Relaxed structures: Ge0.875Sn0.125/Si0.375Ge0.625 on Si0.25Ge0.75(001)

Each layer is strained to the substrate's lattice, and an alloy is one quasirandom cell.

A superlattice of the two layers (Ge71Si20Sn5), relaxed in r2SCAN:
96
Lattice="7.9139 0 0 0 7.9139 0 0 0 34.2899" pbc="T T T"
Ge 3.982 3.985 0.733
Ge 7.889 3.986 0.719
Ge 3.965 7.879 0.767
Ge 7.909 7.877 0.755
Ge 1.967 3.983 2.112
Ge 5.947 3.982 2.201
Ge 1.969 7.884 2.183
Ge 5.948 7.878 2.209
Ge 1.902 2.008 3.505
Ge 6.018 1.974 3.592
Ge 1.99 5.899 3.627
Ge 5.927 5.928 3.692
Ge 0.05 2 5.058
Sn 3.915 1.994 5.084
Ge 0.028 5.909 5.073
Ge 3.932 5.9 5.133
Ge 0.104 7.906 6.455
Ge 0.027 3.962 6.551
Ge 3.831 7.834 6.585
Ge 3.94 4.014 6.68
Sn 5.964 0.05 7.992
Ge 5.978 3.931 8.011
Ge 1.944 3.987 8.092
Ge 1.927 7.874 8.079
Ge 1.897 1.973 9.472
Ge 6.032 2.075 9.55
Ge 1.953 5.931 9.598
Sn 5.932 5.865 9.693
Ge 0.031 2.002 11.047
Sn 3.942 1.997 11.053
Ge 0.104 5.921 11.154
Ge 3.831 5.917 11.175
Ge 0.023 0.01 12.511
Ge 0.052 3.954 12.554
Ge 3.934 7.857 12.626
Ge 3.905 4.012 12.668
Ge 5.971 3.987 13.983
Ge 1.94 7.91 14.028
Ge 5.973 7.886 13.977
Ge 1.939 3.966 14.092
Ge 1.886 1.961 15.446
Ge 6.022 1.978 15.37
Ge 5.963 5.939 15.465
Ge 1.953 5.957 15.514
Sn 3.973 1.969 16.93
Ge 7.893 1.97 16.938
Ge 3.977 5.951 16.918
Ge 7.896 5.949 16.953
Si 7.904 3.965 18.307
Si 7.878 7.911 18.345
Si 3.965 4.056 18.369
Si 3.992 7.82 18.41
Ge 1.965 4.011 19.698
Ge 5.949 3.962 19.717
Ge 1.964 7.866 19.721
Si 5.947 7.912 19.731
Ge 1.98 1.991 21.087
Si 5.935 1.958 21.065
Si 1.98 5.929 21.149
Ge 5.94 5.962 21.145
Ge 3.991 1.982 22.473
Ge 7.881 1.982 22.483
Ge 0.031 5.932 22.547
Si 3.934 5.933 22.488
Ge 0.009 0.016 23.935
Ge 3.984 3.98 23.899
Ge 3.95 7.892 23.877
Ge 7.89 3.941 23.956
Ge 1.998 0.033 25.347
Ge 1.997 3.925 25.346
Si 5.92 3.96 25.32
Ge 5.919 7.909 25.319
Si 2.015 1.977 26.749
Ge 5.902 2.006 26.718
Ge 5.908 5.906 26.721
Ge 2.007 5.938 26.752
Ge 0.026 1.98 28.117
Si 3.937 1.98 28.115
Si 3.97 5.932 28.138
Ge 7.902 5.933 28.144
Si 3.984 0.007 29.45
Si 3.954 3.949 29.444
Si 7.892 0.002 29.504
Si 0.008 3.954 29.5
Si 5.922 0.03 30.824
Ge 5.922 3.922 30.836
Ge 1.997 7.885 30.836
Ge 1.998 3.982 30.852
Si 5.931 1.944 32.215
Ge 5.895 5.967 32.203
Ge 1.987 1.971 32.251
Si 2.022 5.939 32.251
Ge 3.998 1.963 33.639
Ge 7.876 1.963 33.63
Ge 0.013 5.944 33.57
Si 3.949 5.944 33.626
